Relaxed crystal structures

V2O5 (I4/mmm), relaxed in r2SCAN+rVV10:
{"group": "I4/mmm", "cell": {"a": 19.106, "c": 3.544}, "sites": [["V", "8i", 0.1307, 0, 0], ["V", "16l", 0.1348, 0.2655, 0], ["V", "8i", 0.3997, 0, 0], ["O", "8h", 0.0693, 0.0693, 0], ["O", "8h", 0.2067, 0.2067, 0], ["O", "16l", 0.0701, 0.2092, 0], ["O", "16l", 0.0682, 0.3474, 0], ["O", "8j", 0.3578, 0.5, 0], ["O", "16l", 0.3526, 0.2119, 0], ["O", "8j", 0.0683, 0.5, 0]]}

V2WO8 (Pmmn), relaxed in r2SCAN+rVV10:
{"group": "Pmmn", "origin": 2, "cell": {"a": 19.026, "b": 3.662, "c": 4.025}, "sites": [["V", "4f", 0.0603, 0.25, 0.8976], ["W", "2a", 0.25, 0.25, 0.925], ["O", "4f", 0.0609, 0.25, 0.5047], ["O", "4f", 0.9586, 0.25, 0.0076], ["O", "4f", 0.1512, 0.25, -0.0081], ["O", "2a", 0.25, 0.25, 0.4948], ["O", "2b", 0.25, 0.75, 0.0128]]}

NbV3O10 (I4/mmm), relaxed in r2SCAN+rVV10:
{"group": "I4/mmm", "cell": {"a": 19.439, "c": 3.626}, "sites": [["Nb", "8i", 0.1373, 0, 0], ["V", "16l", 0.1394, 0.2693, 0], ["V", "8i", 0.4002, 0, 0], ["O", "8h", 0.0711, 0.0711, 0], ["O", "8h", 0.2098, 0.2098, 0], ["O", "16l", 0.0763, 0.2142, 0], ["O", "16l", 0.0677, 0.3488, 0], ["O", "8j", 0.339, 0.5, 0], ["O", "16l", 0.3513, 0.2105, 0], ["O", "8j", 0.0687, 0.5, 0]]}

TaV3O10 (P4/n), relaxed in r2SCAN+rVV10:
{"group": "P4/n", "origin": 2, "cell": {"a": 6.464, "c": 8.153}, "sites": [["V", "2a", 0.25, 0.75, 0], ["V", "2b", 0.25, 0.75, 0.5], ["V", "2c", 0.25, 0.25, 0.1539], ["Ta", "2c", 0.25, 0.25, 0.6631], ["O", "2c", 0.25, 0.25, 0.3523], ["O", "2c", 0.25, 0.25, 0.8781], ["O", "8g", 0.0355, 0.709, 0.8814], ["O", "8g", 0.0428, 0.685, 0.3828]]}

V3SbO10 (P4/n), relaxed in r2SCAN+rVV10:
{"group": "P4/n", "origin": 2, "cell": {"a": 6.562, "c": 7.504}, "sites": [["V", "2a", 0.25, 0.75, 0], ["V", "2b", 0.25, 0.75, 0.5], ["V", "2c", 0.25, 0.25, 0.1259], ["Sb", "2c", 0.25, 0.25, 0.6267], ["O", "2c", 0.25, 0.25, 0.3625], ["O", "2c", 0.25, 0.25, 0.882], ["O", "8g", 0.0351, 0.7001, 0.8778], ["O", "8g", 0.043, 0.6814, 0.3764]]}

V5SbO15 (P4/n), relaxed in r2SCAN+rVV10:
{"group": "P4/n", "origin": 2, "cell": {"a": 6.429, "c": 11.971}, "sites": [["V", "4f", 0.25, 0.75, 0.1697], ["V", "2b", 0.25, 0.75, 0.5], ["V", "2c", 0.25, 0.25, 0.279], ["V", "2c", 0.25, 0.25, 0.9287], ["Sb", "2c", 0.25, 0.25, 0.5996], ["O", "2c", 0.25, 0.25, 0.4182], ["O", "2c", 0.25, 0.25, 0.7528], ["O", "2c", 0.25, 0.25, 0.0624], ["O", "8g", 0.0405, 0.7049, 0.0885], ["O", "8g", 0.0276, 0.7028, 0.752], ["O", "8g", 0.0451, 0.6735, 0.4202]]}

V7SbO20 (P4/n), relaxed in r2SCAN+rVV10:
{"group": "P4/n", "origin": 2, "cell": {"a": 6.394, "c": 16.244}, "sites": [["V", "2a", 0.25, 0.75, 0], ["V", "4f", 0.25, 0.75, 0.2551], ["V", "2b", 0.25, 0.75, 0.5], ["V", "2c", 0.25, 0.25, 0.082], ["V", "2c", 0.25, 0.25, 0.3371], ["V", "2c", 0.25, 0.25, 0.8188], ["Sb", "2c", 0.25, 0.25, 0.5749], ["O", "2c", 0.25, 0.25, 0.1798], ["O", "2c", 0.25, 0.25, 0.4394], ["O", "2c", 0.25, 0.25, 0.6877], ["O", "2c", 0.25, 0.25, 0.9169], ["O", "8g", 0.0328, 0.706, 0.9415], ["O", "8g", 0.0415, 0.7034, 0.1943], ["O", "8g", 0.0285, 0.701, 0.6864], ["O", "8g", 0.0454, 0.671, 0.441]]}

V7SbO20 (P1), relaxed in r2SCAN+rVV10:
{"group": "P1", "cell": {"a": 11.991, "b": 4.653, "c": 5.304, "alpha": 89.53, "beta": 103.89, "gamma": 90.37}, "sites": [["Sb", "1a", 0.1493, 0.2442, 0.2894], ["V", "1a", 0.8594, 0.2433, 0.2595], ["V", "1a", 0.851, 0.7678, 0.7561], ["V", "1a", 0.1286, 0.74, 0.7766], ["V", "1a", 0.6438, 0.7423, 0.2403], ["V", "1a", 0.3649, 0.7506, 0.2577], ["V", "1a", 0.3605, 0.268, 0.768], ["V", "1a", 0.6379, 0.2661, 0.7409], ["O", "1a", -0.0065, 0.1024, 0.2462], ["O", "1a", -0.0018, 0.8991, 0.75], ["O", "1a", 0.5041, 0.6199, 0.2523], ["O", "1a", 0.5029, 0.3931, 0.7503], ["O", "1a", 0.1044, 0.4406, -0.0454], ["O", "1a", 0.8903, 0.4428, 0.5163], ["O", "1a", 0.8886, 0.5672, 1.0157], ["O", "1a", 0.1079, 0.5862, 0.4771], ["O", "1a", 0.6112, -0.0547, -0.0211], ["O", "1a", 0.3947, -0.0643, 0.5207], ["O", "1a", 0.3956, 1.0622, 1.027], ["O", "1a", 0.6093, 1.0717, 0.4802], ["O", "1a", 0.3047, 0.4286, 0.3747], ["O", "1a", 0.7041, 0.4381, 0.1314], ["O", "1a", 0.705, 0.5782, 0.6319], ["O", "1a", 0.3048, 0.565, 0.874], ["O", "1a", 0.7943, 0.9362, 0.3683], ["O", "1a", 0.2078, 0.9154, 0.1248], ["O", "1a", 0.209, 0.0769, 0.6414], ["O", "1a", 0.7956, 0.0727, 0.8669]]}

V7SbO20 (P1), relaxed in r2SCAN+rVV10:
{"group": "P1", "cell": {"a": 7.594, "b": 7.35, "c": 7.307, "alpha": 90.18, "beta": 119.78, "gamma": 89.53}, "sites": [["Sb", "1a", 0.0025, 0.4947, -0.0048], ["V", "1a", 0.0054, 0.5148, 0.4988], ["V", "1a", 0.5, 0.0152, 0.042], ["V", "1a", 0.495, 0.9759, 0.5382], ["V", "1a", -0.0003, 0.1048, 0.2533], ["V", "1a", 0.0024, 0.8977, 0.7493], ["V", "1a", 0.5042, 0.612, 0.2493], ["V", "1a", 0.4994, 0.3805, 0.75], ["O", "1a", 0.2189, -0.0268, 0.3612], ["O", "1a", 0.7789, -0.0169, 0.1576], ["O", "1a", 0.7824, 1.0156, 0.6419], ["O", "1a", 0.2153, 1.0251, 0.8424], ["O", "1a", 0.7162, 0.4862, 0.339], ["O", "1a", 0.2985, 0.4692, 0.154], ["O", "1a", 0.2882, 0.5132, 0.648], ["O", "1a", 0.7067, 0.5205, 0.8412], ["O", "1a", -0.0184, 0.234, 0.0472], ["O", "1a", 1.0167, 0.2498, 0.4344], ["O", "1a", 1.0224, 0.7584, 0.9465], ["O", "1a", -0.0107, 0.7513, 0.5559], ["O", "1a", 0.4774, 0.7612, 0.0593], ["O", "1a", 0.5223, 0.747, 0.4494], ["O", "1a", 0.5169, 0.2474, 0.9489], ["O", "1a", 0.4838, 0.2332, 0.5653], ["O", "1a", 0.0047, 0.5592, 0.2591], ["O", "1a", 0.0002, 0.4418, 0.7302], ["O", "1a", 0.4906, 0.0686, 0.2482], ["O", "1a", 0.5085, 0.925, 0.7563]]}

V7SbO20 (P1), relaxed in r2SCAN+rVV10:
{"group": "P1", "cell": {"a": 5.303, "b": 10.52, "c": 7.312, "alpha": 69.18, "beta": 111.02, "gamma": 91.91}, "sites": [["Sb", "1a", 0.4959, 0.2465, -0.005], ["V", "1a", 0.5075, 0.2502, 0.4965], ["V", "1a", 0.515, -0.2425, 0.0398], ["V", "1a", 0.4813, -0.2593, 0.5408], ["V", "1a", 0.1078, 0.0491, 0.2514], ["V", "1a", 0.8888, 0.4472, 0.744], ["V", "1a", 0.1156, -0.4448, 0.2515], ["V", "1a", 0.8891, -0.0585, 0.7515], ["O", "1a", 0.1978, -0.123, 0.3541], ["O", "1a", 0.7746, -0.3943, 0.1481], ["O", "1a", 0.8019, -0.383, 0.6481], ["O", "1a", 0.2325, -0.1027, 0.8479], ["O", "1a", 0.1912, 0.3839, 0.3475], ["O", "1a", 0.7602, 0.0835, 0.1628], ["O", "1a", 0.801, 0.1147, 0.6379], ["O", "1a", 0.2345, 0.4118, 0.8314], ["O", "1a", 0.2099, 0.1286, 0.0428], ["O", "1a", 0.2636, 0.1152, 0.434], ["O", "1a", 0.7828, 0.3652, 0.9477], ["O", "1a", 0.7282, 0.3839, 0.5523], ["O", "1a", 0.2531, -0.3649, 0.067], ["O", "1a", 0.277, -0.3864, 0.4506], ["O", "1a", 0.7618, -0.1289, 0.9436], ["O", "1a", 0.7226, -0.1259, 0.5666], ["O", "1a", 0.5484, 0.2816, 0.2535], ["O", "1a", 0.4454, 0.2158, 0.7345], ["O", "1a", 0.569, -0.2141, 0.2497], ["O", "1a", 0.4328, -0.2891, 0.754]]}
